Relaxed structures: Fm-3m LaS(100) on Pm-3m Pd3Sn(111)

5 cells of LaS(100) on 3 of Pd3Sn(111), with [001] along [10-1]; the film is strained by +0.1% and −3.7% in the plane and +0.8% along its normal. The learned potential PET-MAD placed the film on the substrate, for up to three pairs of terminations. DFT then relaxed up to 6 Å on each side of the interface, with the rest of the substrate held and the rest of the film rigid, and the same atoms of each slab alone.

The interface (20 La, 45 Pd, 20 S and 15 Sn atoms), relaxed in r2SCAN+rVV10:
100
Lattice="5.647 0 0 -2.8235 14.6714 0 0 0 34.56" pbc="T T F"
Sn -0.003 3.262 6.646
Sn 2.82 8.152 6.646
Sn -0.003 13.043 6.646
Pd 1.412 0.815 6.737
Pd 4.245 0.813 6.744
Pd 2.825 3.265 6.736
Pd 1.421 5.703 6.744
Pd 4.236 5.705 6.737
Pd 0.001 8.155 6.736
Pd -1.402 10.594 6.744
Pd 1.412 10.596 6.737
Pd 2.825 13.046 6.736
Sn 0.003 -0.001 8.968
Pd 1.4 2.45 8.986
Pd 4.237 2.452 8.991
Pd -0.001 4.886 8.991
Sn 2.827 4.889 8.968
Pd 1.413 7.342 8.991
Pd 4.224 7.34 8.986
Sn 0.003 9.78 8.968
Pd 2.823 9.776 8.991
Pd -1.41 12.233 8.991
Pd 1.4 12.231 8.986
Pd -0.001 14.666 8.991
Pd 0 1.63 11.273
Sn 2.824 1.63 11.273
Pd 1.412 4.075 11.273
Pd 4.235 4.075 11.273
Sn 0 6.521 11.273
Pd 2.824 6.521 11.273
Pd -1.412 8.966 11.273
Pd 1.412 8.966 11.273
Pd 0 11.411 11.273
Sn 2.824 11.411 11.273
Pd -1.412 13.856 11.273
Pd 1.412 13.856 11.273
Pd 1.433 0.807 13.55
Pd 1.371 5.686 13.531
Pd 4.231 0.823 13.613
Pd 2.822 3.243 13.564
Sn -0.065 3.255 13.556
Pd 4.218 5.731 13.611
Pd -0.013 8.131 13.578
Sn 2.869 8.145 13.568
Pd -1.404 10.608 13.58
Pd 1.444 10.585 13.564
Sn 0.018 13.032 13.569
Pd 2.84 13.026 13.59
Pd 1.363 2.45 15.827
Sn 2.754 4.884 15.762
Pd 1.429 7.308 15.83
Sn 0.064 9.746 15.76
Sn -2.795 14.667 15.77
Pd 2.826 0.001 15.944
Pd -0.017 4.872 15.928
Pd 2.859 9.758 15.929
Pd 1.447 12.219 15.938
Pd 4.169 2.478 16.043
Pd -1.365 12.187 15.968
Pd -1.403 7.294 16.087
La 1.547 1.798 18.461
La 1.524 7.697 18.522
La -1.497 10.676 18.527
La 4.485 4.745 18.601
La 1.346 13.512 18.562
S 4.359 1.812 19.147
S -1.306 7.681 19.146
S 1.635 4.747 19.209
S 1.355 10.596 19.199
S -1.455 13.574 19.233
S 1.501 1.814 21.886
S 4.355 4.745 21.869
S 1.491 7.679 21.877
S -1.38 10.615 21.88
S 1.449 13.547 21.881
La 4.323 1.814 22.02
La 1.526 4.745 22.05
La -1.335 7.679 22.021
La 1.448 10.611 22.044
La -1.369 13.551 22.054
La 1.483 1.811 24.945
S 4.305 1.811 24.939
S 1.482 4.745 24.939
La 4.307 4.746 24.945
S -1.342 7.679 24.939
La 1.483 7.68 24.945
La -1.34 10.614 24.945
S 1.482 10.613 24.939
S -1.342 13.548 24.939
La 1.483 13.549 24.945
La 4.305 1.812 27.764
La 1.481 4.746 27.764
La -1.342 7.68 27.764
La 1.481 10.614 27.764
La -1.342 13.549 27.764
S 1.482 1.811 28.024
S 4.305 4.746 28.024
S 1.482 7.68 28.024
S -1.342 10.614 28.024
S 1.482 13.549 28.024

The strained slab of Fm-3m LaS(100) alone (20 La and 20 S atoms), relaxed in r2SCAN+rVV10:
40
Lattice="5.647 0 0 -2.8235 14.6714 0 0 0 22.4" pbc="T T F"
S 4.308 1.808 6.653
S 1.484 4.742 6.653
S -1.339 7.676 6.653
S 1.484 10.611 6.653
S -1.339 13.545 6.653
La 1.484 1.808 6.921
La 4.308 4.742 6.921
La 1.484 7.676 6.921
La -1.339 10.61 6.921
La 1.484 13.545 6.921
La 4.308 1.806 9.696
La 1.485 4.74 9.696
La -1.339 7.675 9.696
La 1.485 10.608 9.696
La -1.339 13.543 9.696
S 1.485 1.806 9.756
S 4.309 4.741 9.755
S 1.485 7.674 9.755
S -1.339 10.609 9.755
S 1.485 13.543 9.755
La 1.487 1.804 12.667
S 4.309 1.803 12.66
S 1.485 4.737 12.66
La 4.31 4.738 12.667
S -1.339 7.671 12.66
La 1.487 7.672 12.667
La -1.337 10.607 12.667
S 1.485 10.606 12.66
S -1.339 13.54 12.66
La 1.487 13.541 12.667
La 4.308 1.804 15.485
La 1.484 4.738 15.485
La -1.339 7.673 15.485
La 1.485 10.607 15.485
La -1.339 13.541 15.485
S 1.485 1.804 15.746
S 4.309 4.738 15.746
S 1.485 7.672 15.746
S -1.339 10.607 15.746
S 1.485 13.541 15.746
